Relaxed structures: Fm-3m Pt(111) on F-43m NiMnSb(111)

9 cells of Pt(111) on 4 of NiMnSb(111), with [01-1] along [01-1]; the film is strained by −0.6% and −0.6% in the plane and +1.0% along its normal. The learned potential PET-MAD placed the film on the substrate, for up to three pairs of terminations. DFT then relaxed up to 6 Å on each side of the interface, with the rest of the substrate held and the rest of the film rigid, and the same atoms of each slab alone.

The interface (Mn16Ni16Pt54Sb16), relaxed in r2SCAN+rVV10:
102
Lattice="8.2965 0 0 -4.1483 7.185 0 0 0 38.4" pbc="T T F"
Sb 0 2.395 6.538
Sb 4.148 2.395 6.538
Sb -2.074 5.988 6.538
Sb 2.074 5.988 6.538
Ni 2.074 1.198 7.384
Ni 6.222 1.198 7.384
Ni 0 4.79 7.384
Ni 4.148 4.79 7.384
Mn 0 0 8.231
Mn 4.148 0 8.231
Mn -2.074 3.592 8.231
Mn 2.074 3.592 8.231
Sb 2.074 1.198 9.925
Sb 6.222 1.198 9.925
Sb 0 4.79 9.925
Sb 4.148 4.79 9.925
Ni 0 0 10.771
Ni 4.148 0 10.771
Ni -2.074 3.592 10.771
Ni 2.074 3.592 10.771
Mn 0 2.395 11.618
Mn 4.148 2.395 11.618
Mn -2.074 5.988 11.618
Mn 2.074 5.988 11.618
Sb 0 0 13.312
Sb 4.148 0 13.312
Sb -2.074 3.592 13.312
Sb 2.074 3.592 13.312
Ni 0.004 2.398 14.154
Ni 4.152 2.393 14.167
Ni -2.066 5.983 14.154
Ni 2.073 5.982 14.154
Mn 2.084 1.203 15.02
Mn 6.217 1.201 15.016
Mn 4.149 4.779 15.019
Mn 0.002 4.789 15.052
Sb 0.002 2.402 16.69
Sb 4.152 2.393 16.734
Sb -2.064 5.982 16.69
Sb 2.069 5.983 16.689
Ni 2.082 1.198 17.548
Ni 6.223 1.198 17.539
Ni 4.152 4.783 17.546
Ni 0.002 4.788 17.706
Mn -4.144 7.182 18.205
Mn -2.041 3.612 18.33
Mn 2.045 3.611 18.324
Mn 0.001 7.146 18.33
Pt 6.879 0.814 20.145
Pt 1.429 0.813 20.153
Pt 0.008 3.195 20.158
Pt 4.155 5.534 20.151
Pt -1.366 5.575 20.2
Pt 1.382 5.575 20.158
Pt 4.166 0.819 20.587
Pt 2.814 3.16 20.565
Pt 5.518 3.16 20.585
Pt 0.013 1.588 22.531
Pt 2.774 6.37 22.531
Pt -2.75 6.371 22.553
Pt -1.343 3.987 22.71
Pt 1.367 3.994 22.684
Pt 0.018 6.345 22.71
Pt 2.737 1.566 22.767
Pt 5.588 1.557 22.783
Pt 4.155 4.022 22.766
Pt -4.141 7.173 24.86
Pt -1.358 2.378 24.988
Pt 1.37 2.382 24.969
Pt 4.153 2.385 25.011
Pt -2.759 4.796 24.976
Pt 0.005 4.78 24.975
Pt 2.764 4.796 24.969
Pt -1.391 7.166 24.976
Pt 1.404 7.161 24.988
Pt 1.337 0.817 27.24
Pt 4.103 0.817 27.24
Pt 6.868 0.817 27.24
Pt -0.045 3.212 27.24
Pt 2.72 3.212 27.24
Pt 5.486 3.212 27.24
Pt -1.428 5.607 27.24
Pt 1.337 5.607 27.24
Pt 4.103 5.607 27.24
Pt -0.045 1.616 29.512
Pt 2.721 1.616 29.512
Pt 5.486 1.616 29.512
Pt -1.428 4.011 29.512
Pt 1.338 4.011 29.512
Pt 4.103 4.011 29.512
Pt -2.81 6.406 29.512
Pt -0.045 6.406 29.512
Pt 2.721 6.406 29.512
Pt 2.717 0.022 31.823
Pt 5.483 0.022 31.823
Pt 8.248 0.022 31.823
Pt 1.335 2.417 31.823
Pt 4.1 2.417 31.823
Pt 6.866 2.417 31.823
Pt -0.048 4.812 31.823
Pt 2.717 4.812 31.823
Pt 5.483 4.812 31.823

The strained slab of Fm-3m Pt(111) alone (Pt54), relaxed in r2SCAN+rVV10:
54
Lattice="8.2965 0 0 -4.1483 7.185 0 0 0 25.6" pbc="T T F"
Pt 1.654 0.637 7.099
Pt 4.419 0.637 7.099
Pt 7.185 0.637 7.099
Pt 0.271 3.032 7.099
Pt 3.036 3.032 7.099
Pt 5.802 3.032 7.099
Pt -1.112 5.427 7.099
Pt 1.654 5.427 7.099
Pt 4.419 5.427 7.099
Pt 0.185 1.484 9.407
Pt 2.95 1.484 9.407
Pt 5.716 1.484 9.407
Pt -1.198 3.879 9.407
Pt 1.568 3.879 9.407
Pt 4.333 3.879 9.407
Pt -2.581 6.274 9.407
Pt 0.185 6.274 9.407
Pt 2.95 6.274 9.407
Pt -1.272 2.324 11.67
Pt 1.494 2.324 11.67
Pt 4.259 2.324 11.67
Pt -2.655 4.719 11.67
Pt 0.111 4.719 11.67
Pt 2.877 4.719 11.67
Pt -4.037 7.114 11.67
Pt -1.272 7.114 11.67
Pt 1.494 7.114 11.67
Pt 1.403 0.78 13.936
Pt 4.168 0.78 13.936
Pt 6.934 0.78 13.936
Pt 0.02 3.175 13.936
Pt 2.785 3.175 13.936
Pt 5.551 3.175 13.936
Pt -1.363 5.57 13.936
Pt 1.403 5.57 13.936
Pt 4.168 5.57 13.936
Pt 0.021 1.579 16.207
Pt 2.786 1.579 16.207
Pt 5.552 1.579 16.207
Pt -1.362 3.974 16.207
Pt 1.403 3.974 16.207
Pt 4.169 3.974 16.207
Pt -2.745 6.369 16.207
Pt 0.021 6.369 16.207
Pt 2.786 6.369 16.207
Pt -1.365 2.38 18.518
Pt 1.4 2.38 18.518
Pt 4.166 2.38 18.518
Pt -2.748 4.775 18.518
Pt 0.017 4.775 18.518
Pt 2.783 4.775 18.518
Pt -4.131 7.17 18.518
Pt -1.365 7.17 18.518
Pt 1.4 7.17 18.518
